Relaxed surfaces of ZnTeAlSb (Pmm2)

Miller indices refer to the conventional cell with roughly a = 4.3 Å, b = 4.3 Å, c = 6.1 Å. A slab's termination, or an adsorbate's site, needn't be the most stable one. Unless it was free, the lattice is the bulk crystal's, which may come from another functional.

A (100) slab (4 Al, 4 Sb, 4 Te and 4 Zn atoms), relaxed in r2SCAN with the first 8 atoms held:
16
Lattice="4.3516 0 0 0 6.114 0 0 0 29.5822" pbc="T T F"
Al 2.176 3.176 11.512
Sb 0 4.662 11.512
Te 2.176 1.566 13.698
Zn 0 6.051 13.698
Al 2.176 3.176 15.884
Sb 0 4.662 15.884
Te 2.176 1.566 18.07
Zn 0 6.051 18.07
Sb 0 4.78 6.826
Al 2.176 3.585 7.669
Zn 0 5.935 9.211
Te 2.176 1.535 9.379
Sb 0 4.614 20.242
Al 2.176 3.14 20.291
Zn 0 0.438 21.884
Te 2.176 1.742 22.534

A (100) slab (8 Al, 8 Sb, 8 Te and 8 Zn atoms), relaxed in r2SCAN:
32
Lattice="4.3516 0 0 0 12.2281 0 0 0 31.7683" pbc="T T F"
Sb 0 4.826 6.814
Al 2.176 3.721 7.656
Zn 0 6.112 9.208
Te 2.176 7.686 9.201
Te 2.176 1.601 9.368
Zn 0 0.214 9.892
Sb 0 4.636 11.433
Al 2.176 9.049 11.392
Sb 0 10.559 11.561
Al 2.176 3.181 11.661
Te 2.176 1.451 13.73
Zn 0 5.965 13.66
Te 2.176 7.593 13.693
Zn 0 12.037 13.717
Sb 0 4.559 15.849
Al 2.176 3.074 15.909
Al 2.176 9.188 15.86
Sb 0 10.673 15.919
Te 2.176 7.565 18.039
Te 2.176 1.479 18.075
Zn 0 5.923 18.051
Zn 0 12.079 18.108
Al 2.176 9.295 20.108
Sb 0 4.445 20.207
Sb 0 10.75 20.335
Al 2.176 2.935 20.376
Zn 0 6.328 21.876
Te 2.176 7.715 22.4
Te 2.176 1.572 22.567
Zn 0 12.227 22.56
Al 2.176 9.835 24.112
Sb 0 10.94 24.955

A (112) slab (7 Al, 7 Sb, 7 Te and 7 Zn atoms), relaxed in r2SCAN with the first 12 atoms held:
28
Lattice="6.1686 0 0 0.0289 8.6852 0 0 0 27.4365" pbc="T T F"
Zn 6.169 4.26 11.482
Al 6.154 0.046 11.612
Sb 4.619 2.187 11.581
Te 4.634 6.502 11.554
Zn 3.07 2.069 13.654
Te 1.535 4.311 13.725
Al 3.084 6.54 13.783
Sb 1.549 8.681 13.753
Zn 6.169 8.564 15.825
Te 4.605 2.121 15.896
Sb 4.619 6.491 15.924
Al 6.154 4.35 15.954
Sb 4.476 6.526 6.811
Te 4.504 2.189 7.186
Zn 5.746 8.549 7.709
Al 5.748 4.48 7.775
Zn 3.239 6.41 9.129
Al 3.066 2.203 9.436
Sb 1.593 4.39 9.427
Te 1.601 8.636 9.406
Te 1.585 8.621 18.037
Sb 1.542 4.306 18.086
Zn 3.158 6.348 18.086
Al 3.092 2.179 18.194
Al 5.648 0.034 19.666
Zn 5.73 4.15 19.71
Te 4.583 6.486 20.362
Sb 4.349 2.109 20.529

A (001) slab (6 Al, 6 Sb, 6 Te and 6 Zn atoms), relaxed in r2SCAN with the first 14 atoms held:
24
Lattice="6.1686 0 0 0.0289 6.1685 0 0 0 32.6221" pbc="T T F"
Sb 1.549 1.542 11.865
Sb 4.648 4.626 11.865
Zn 0 0 13.254
Zn 3.099 3.084 13.254
Te 4.634 1.542 14.883
Te 1.564 4.626 14.883
Al 3.084 0 16.493
Al 0.014 3.084 16.493
Sb 1.549 1.542 17.979
Sb 4.648 4.626 17.979
Zn 0 0 19.368
Zn 3.099 3.084 19.368
Te 4.634 1.542 20.997
Te 1.564 4.626 20.997
Te 4.565 1.611 8.71
Te 1.632 4.558 8.71
Zn 0 0 9.971
Al 3.084 0 10.318
Al 0.014 3.084 10.318
Al 3.084 0 22.667
Al 0.014 3.084 22.667
Sb 1.319 1.313 24.195
Sb 4.879 4.856 24.195
Zn 3.099 3.084 24.442

A (102) slab (6 Al, 6 Sb, 6 Te and 6 Zn atoms), relaxed in r2SCAN with the first 8 atoms held:
24
Lattice="4.3516 0 0 0 10.6696 0 0 0 28.0915" pbc="T T F"
Te 2.176 4.401 12.151
Al 2.176 7.115 12.218
Zn 0 10.554 13.321
Sb 0 7.967 13.435
Te 2.176 0.818 14.656
Al 2.176 3.532 14.723
Zn 0 6.971 15.827
Sb 0 4.384 15.941
Te 2.176 0.691 6.996
Al 2.176 3.097 7.691
Sb 0 4.409 8.254
Zn 0 6.864 8.85
Al 2.176 0.198 9.569
Te 2.176 8.067 9.605
Zn 0 3.47 10.842
Sb 0 0.867 10.901
Te 2.176 7.881 17.167
Al 2.176 10.564 17.225
Sb 0 0.902 18.346
Zn 0 3.595 18.476
Te 2.176 4.274 19.767
Al 2.176 6.896 19.878
Zn 0 9.748 20.105
Sb 0 7.575 21.289
